Relaxed structures: I4/mmm Li2CN2(101) on P42/mnm TiO2(101)

3 cells of Li2CN2(101) on 2 of TiO2(101), with [1-3-1] along [1-1-1]; the film is strained by +0.1% and −2.9% in the plane and +3.2% along its normal. The learned potential PET-MAD placed the film on the substrate, for up to three pairs of terminations. DFT then relaxed up to 6 Å on each side of the interface, with the rest of the substrate held and the rest of the film rigid, and the same atoms of each slab alone.

The interface (18 C, 36 Li, 36 N, 64 O and 32 Ti atoms), relaxed in r2SCAN+rVV10:
186
Lattice="4.5875 5.4581 0 -4.5875 5.4581 0 0 0 53.76" pbc="T T F"
O 0.961 1.795 7.323
O -3.257 4.523 7.324
O 1.33 4.523 7.324
O 0.961 7.253 7.323
Ti 0.228 0.342 8.128
Ti -2.522 3.07 8.128
Ti 2.066 3.07 8.128
Ti 0.228 5.8 8.128
O -0.904 4.165 8.769
O -1.391 6.893 8.768
O 3.197 6.893 8.768
O -0.904 9.623 8.769
O 1.37 2.943 9.801
O -3.664 5.671 9.801
O 0.923 5.671 9.801
O 1.37 8.401 9.801
Ti -0.107 4.089 10.479
Ti -2.187 6.819 10.481
Ti 2.401 6.819 10.481
Ti -0.107 9.547 10.479
O -0.913 2.569 11.27
O -1.381 5.298 11.27
O 3.206 5.298 11.27
O -0.913 8.027 11.27
O 0.891 4.076 12.24
O -3.183 6.805 12.238
O 1.404 6.805 12.238
O 0.891 9.534 12.24
Ti 0 2.554 13.006
Ti -2.294 5.283 13.006
Ti 2.294 5.283 13.006
Ti 0 8.012 13.006
O -1.396 3.727 13.763
O -0.898 6.456 13.763
O 3.689 6.456 13.763
O -1.396 9.185 13.763
O 0.898 2.507 14.736
O -3.192 5.237 14.736
O 1.396 5.237 14.736
O 0.898 7.966 14.736
Ti 0 0.952 15.492
Ti -2.294 3.681 15.492
Ti 2.294 3.681 15.492
Ti 0 6.41 15.492
O -1.396 2.125 16.248
O -0.898 4.854 16.248
O 3.689 4.854 16.248
O -1.396 7.583 16.248
O 1.396 3.634 17.221
O -3.689 6.363 17.221
O 0.898 6.363 17.221
O 1.396 9.092 17.221
Ti 0 4.807 17.978
Ti -2.294 7.536 17.978
Ti 2.294 7.536 17.978
Ti 0 10.265 17.978
O -0.898 3.251 18.734
O -1.396 5.98 18.734
O 3.192 5.98 18.734
O -0.898 8.71 18.734
O 1.396 2.032 19.707
O -3.689 4.761 19.707
O 0.898 4.761 19.707
O 1.396 7.49 19.707
Ti 0 3.205 20.463
Ti -2.294 5.934 20.463
Ti 2.294 5.934 20.463
Ti 0 8.663 20.463
O -0.893 1.66 21.226
O -1.424 4.396 21.218
O 3.172 4.397 21.242
O -0.914 7.107 21.213
O 0.881 3.189 22.21
O -3.224 5.93 22.195
O 1.38 5.9 22.188
O 0.866 8.616 22.184
Ti 0.05 1.653 22.971
Ti -2.426 4.394 22.952
Ti 2.258 4.423 22.986
Ti -0.014 6.971 22.957
O -1.458 2.771 23.616
O -1.398 8.237 23.637
O -0.928 5.464 23.702
O 3.661 5.548 23.721
O 0.881 1.642 24.726
O -3.264 4.317 24.662
O 1.37 4.286 24.697
O 0.827 7.019 24.661
Ti 2.258 8.104 25.188
Ti -2.087 8.085 25.289
Ti -0.127 5.221 25.527
Ti 4.396 5.518 25.512
O -1.122 3.861 26.113
O -1.288 6.685 26.124
O 3.099 6.72 26.095
O -1.002 9.439 26.126
Li -0.54 2.424 27.282
N 0.709 5.14 27.52
N -3.981 5.994 27.564
Li -0.408 6.758 27.766
Li -0.378 9.709 27.857
C 1.646 4.855 28.258
C -2.986 6.162 28.278
N 0.565 8.215 28.59
C 1.766 8.185 28.777
N -1.602 2.697 28.981
N 2.555 4.562 29.031
N -2.035 6.356 29.022
Li -0.91 4.578 29.22
Li 3.648 6.309 29.334
Li -1.195 8.191 29.527
Li -1.639 2.728 31.037
Li 2.819 4.561 31.075
Li -1.752 6.333 31.061
N -0.832 4.575 31.345
N 3.75 6.321 31.382
N -0.887 8.181 31.467
C 0.26 0.88 31.932
C 0.255 4.57 31.914
C 0.245 8.186 31.941
N 1.374 8.19 32.423
N 1.344 4.558 32.481
N -3.23 6.36 32.479
Li 2.245 2.717 32.801
Li -2.343 4.537 32.801
Li 2.245 6.356 32.801
Li 1.515 4.56 34.506
Li -3.073 6.379 34.506
Li 1.515 8.198 34.506
N -2.186 4.616 34.835
N 2.401 6.435 34.835
N -2.186 8.255 34.835
C -1.092 4.545 35.384
C 3.495 6.365 35.384
C -1.092 8.184 35.384
N 0 0.836 35.937
N 0 4.475 35.937
N 0 8.114 35.937
Li 0.888 2.717 36.264
Li -3.7 4.537 36.264
Li 0.888 6.356 36.264
Li 0.158 0.921 37.969
Li 0.158 4.56 37.969
Li 0.158 8.198 37.969
N 1.045 2.796 38.298
N -3.543 4.616 38.298
N 1.045 6.435 38.298
C 2.139 2.726 38.847
C -2.449 4.545 38.847
C 2.139 6.365 38.847
N -1.357 4.475 39.4
N 3.231 6.294 39.4
N -1.357 8.114 39.4
Li -0.469 2.717 39.728
Li -0.469 6.356 39.728
Li -0.469 9.995 39.728
Li -1.199 4.56 41.432
Li 3.389 6.379 41.432
Li -1.199 8.198 41.432
N -0.312 2.796 41.761
N -0.312 6.435 41.761
N -0.312 10.074 41.761
C 0.794 2.776 42.287
C -3.793 4.596 42.287
C 0.794 6.415 42.287
N 1.9 2.764 42.812
N -2.688 4.584 42.812
N 1.9 6.403 42.812
Li -1.82 2.767 43.166
Li 2.767 4.586 43.166
Li -1.82 6.406 43.166
Li 2.096 2.767 44.844
Li -2.492 4.587 44.844
Li 2.096 6.406 44.844
N -1.659 2.766 45.209
N 2.928 4.585 45.209
N -1.66 6.405 45.209
C -0.536 2.767 45.71
C -0.536 6.406 45.71
C -0.536 10.045 45.71
N 0.578 2.77 46.211
N 0.578 6.409 46.211
N 0.578 10.047 46.211
Li 1.316 4.588 46.465
Li -3.271 6.408 46.465
Li 1.316 8.227 46.465

The strained slab of I4/mmm Li2CN2(101) alone (18 C, 36 Li and 36 N atoms), relaxed in r2SCAN+rVV10:
90
Lattice="4.5875 5.4581 0 -4.5875 5.4581 0 0 0 32" pbc="T T F"
Li -0.3 2.726 6.652
Li -0.3 6.365 6.652
Li -0.3 10.003 6.652
N 0.437 0.907 6.902
N 0.437 4.546 6.902
N 0.437 8.184 6.903
C 1.557 4.545 7.395
C -3.03 6.364 7.395
C 1.557 8.184 7.395
N -1.904 2.725 7.894
N 2.683 4.544 7.894
N -1.905 6.364 7.894
Li -1.076 4.545 8.261
Li 3.511 6.364 8.261
Li -1.076 8.183 8.262
Li -1.734 2.725 9.943
Li 2.854 4.544 9.943
Li -1.734 6.363 9.943
N -0.87 4.544 10.287
N 3.717 6.363 10.287
N -0.87 8.182 10.287
C 0.238 0.91 10.814
C 0.238 4.548 10.814
C 0.238 8.187 10.814
N 1.345 4.552 11.343
N -3.243 6.372 11.343
N 1.345 8.191 11.343
Li 2.225 2.72 11.682
Li -2.362 4.539 11.682
Li 2.225 6.359 11.682
Li 1.495 4.562 13.386
Li -3.092 6.381 13.386
Li 1.495 8.201 13.386
N -2.206 4.618 13.716
N 2.382 6.438 13.716
N -2.206 8.257 13.716
C -1.111 4.548 14.265
C 3.476 6.367 14.265
C -1.112 8.186 14.265
N -0.02 0.839 14.817
N -0.02 4.477 14.817
N -0.02 8.116 14.817
Li 0.869 2.72 15.145
Li -3.719 4.539 15.145
Li 0.869 6.359 15.145
Li 0.139 0.923 16.849
Li 0.139 4.562 16.849
Li 0.138 8.201 16.849
N 1.025 2.799 17.179
N -3.562 4.618 17.179
N 1.025 6.438 17.179
C 2.119 2.728 17.728
C -2.468 4.548 17.728
C 2.119 6.367 17.728
N -1.376 4.477 18.28
N 3.211 6.297 18.28
N -1.376 8.116 18.28
Li -0.488 2.72 18.608
Li -0.488 6.359 18.608
Li -0.488 9.997 18.608
Li -1.218 4.562 20.313
Li 3.369 6.381 20.313
Li -1.218 8.201 20.313
N -0.331 2.799 20.642
N -0.331 6.438 20.642
N -0.331 10.076 20.642
C 0.775 2.779 21.168
C -3.813 4.598 21.168
C 0.775 6.417 21.168
N 1.88 2.767 21.692
N -2.707 4.586 21.692
N 1.88 6.406 21.692
Li -1.84 2.769 22.047
Li 2.748 4.589 22.047
Li -1.84 6.408 22.047
Li 2.076 2.77 23.724
Li -2.511 4.589 23.724
Li 2.076 6.409 23.724
N -1.679 2.768 24.089
N 2.909 4.588 24.089
N -1.679 6.407 24.089
C -0.555 2.77 24.591
C -0.555 6.408 24.591
C -0.555 10.047 24.591
N 0.558 2.772 25.091
N 0.559 6.411 25.091
N 0.559 10.05 25.091
Li 1.297 4.591 25.345
Li -3.291 6.41 25.345
Li 1.297 8.229 25.345
